Relaxed structures: SnS2

Biaxial strain was applied to SnS2 in the (100) plane. Positive strain is tensile. The atoms and the rest of the lattice relaxed, so that the only stress is the imposed one.

SnS2 (P21/c), -1% biaxial strain in the (100) plane, relaxed in HSE06+D3 (VASP):
{"group": "P2_1/c", "cell": {"a": 6.366, "b": 8.742, "c": 6.33, "beta": 100.38}, "sites": [["S", "4e", 0.2414, 0.6059, 0.505], ["S", "4e", 0.2645, 0.1307, 0.5176], ["Sn", "4e", 0.1343, 0.1343, 0.1393]]}

SnS2 (P21/c), -1% biaxial strain in the (100) plane, relaxed in rev-vdW-DF2 (VASP):
{"group": "P2_1/c", "cell": {"a": 6.06, "b": 8.55, "c": 6.236, "beta": 98.94}, "sites": [["S", "4e", 0.2531, 0.6158, 0.5153], ["S", "4e", 0.2734, 0.1196, 0.5481], ["Sn", "4e", 0.1367, 0.1307, 0.1627]]}

SnS2 (P21/c), -1% biaxial strain in the (100) plane, relaxed in r2SCAN+D3(BJ) (VASP):
{"group": "P2_1/c", "cell": {"a": 6.051, "b": 8.715, "c": 6.195, "beta": 97.65}, "sites": [["S", "4e", 0.2515, 0.6105, 0.51], ["S", "4e", 0.2676, 0.1261, 0.5323], ["Sn", "4e", 0.1357, 0.1314, 0.1506]]}

SnS2 (P21/c), -2% biaxial strain in the (100) plane, relaxed in HSE06+D3 (VASP):
{"group": "P2_1/c", "cell": {"a": 6.405, "b": 8.653, "c": 6.266, "beta": 100.42}, "sites": [["S", "4e", 0.2383, 0.6092, 0.5062], ["S", "4e", 0.2658, 0.1287, 0.5254], ["Sn", "4e", 0.1347, 0.1331, 0.1442]]}

SnS2 (P21/c), -2% biaxial strain in the (100) plane, relaxed in rev-vdW-DF2 (VASP):
{"group": "P2_1/c", "cell": {"a": 6.065, "b": 8.464, "c": 6.173, "beta": 98.73}, "sites": [["S", "4e", 0.2508, 0.6197, 0.522], ["S", "4e", 0.2732, 0.1183, 0.5585], ["Sn", "4e", 0.1332, 0.1291, 0.1711]]}

SnS2 (P21/c), -2% biaxial strain in the (100) plane, relaxed in r2SCAN+D3(BJ) (VASP):
{"group": "P2_1/c", "cell": {"a": 6.065, "b": 8.627, "c": 6.132, "beta": 97.39}, "sites": [["S", "4e", 0.2493, 0.6139, 0.5128], ["S", "4e", 0.2684, 0.1245, 0.54], ["Sn", "4e", 0.1343, 0.1302, 0.1563]]}

SnS2 (P21/c), -3% biaxial strain in the (100) plane, relaxed in HSE06+D3 (VASP):
{"group": "P2_1/c", "cell": {"a": 6.455, "b": 8.565, "c": 6.203, "beta": 100.76}, "sites": [["S", "4e", 0.2348, 0.613, 0.509], ["S", "4e", 0.2675, 0.1269, 0.5345], ["Sn", "4e", 0.1353, 0.132, 0.1497]]}

SnS2 (P21/c), -3% biaxial strain in the (100) plane, relaxed in rev-vdW-DF2 (VASP):
{"group": "P2_1/c", "cell": {"a": 6.047, "b": 8.378, "c": 6.11, "beta": 98.06}, "sites": [["S", "4e", 0.2492, 0.6232, 0.533], ["S", "4e", 0.2714, 0.1177, 0.5703], ["Sn", "4e", 0.1241, 0.1275, 0.1826]]}

SnS2 (P21/c), -3% biaxial strain in the (100) plane, relaxed in r2SCAN+D3(BJ) (VASP):
{"group": "P2_1/c", "cell": {"a": 6.075, "b": 8.539, "c": 6.07, "beta": 96.95}, "sites": [["S", "4e", 0.2471, 0.6173, 0.5153], ["S", "4e", 0.269, 0.1228, 0.5468], ["Sn", "4e", 0.1326, 0.1291, 0.1616]]}

SnS2 (P21/c), -3% biaxial strain in the (100) plane, other dimensions held, relaxed in HSE06+D3 (VASP):
{"group": "P2_1/c", "cell": {"a": 6.333, "b": 8.565, "c": 6.202, "beta": 100.17}, "sites": [["S", "4e", 0.2396, 0.6123, 0.5087], ["S", "4e", 0.2683, 0.1261, 0.5338], ["Sn", "4e", 0.1357, 0.1321, 0.1501]]}

SnS2 (P21/c), -3% biaxial strain in the (100) plane, other dimensions held, relaxed in rev-vdW-DF2 (VASP):
{"group": "P2_1/c", "cell": {"a": 6.044, "b": 8.378, "c": 6.11, "beta": 99.03}, "sites": [["S", "4e", 0.2493, 0.6237, 0.534], ["S", "4e", 0.2735, 0.1172, 0.5728], ["Sn", "4e", 0.1276, 0.1275, 0.1824]]}

SnS2 (P21/c), -3% biaxial strain in the (100) plane, other dimensions held, relaxed in r2SCAN+D3(BJ) (VASP):
{"group": "P2_1/c", "cell": {"a": 6.037, "b": 8.539, "c": 6.069, "beta": 97.8}, "sites": [["S", "4e", 0.2486, 0.6176, 0.5191], ["S", "4e", 0.2706, 0.1226, 0.5513], ["Sn", "4e", 0.1339, 0.1289, 0.1639]]}
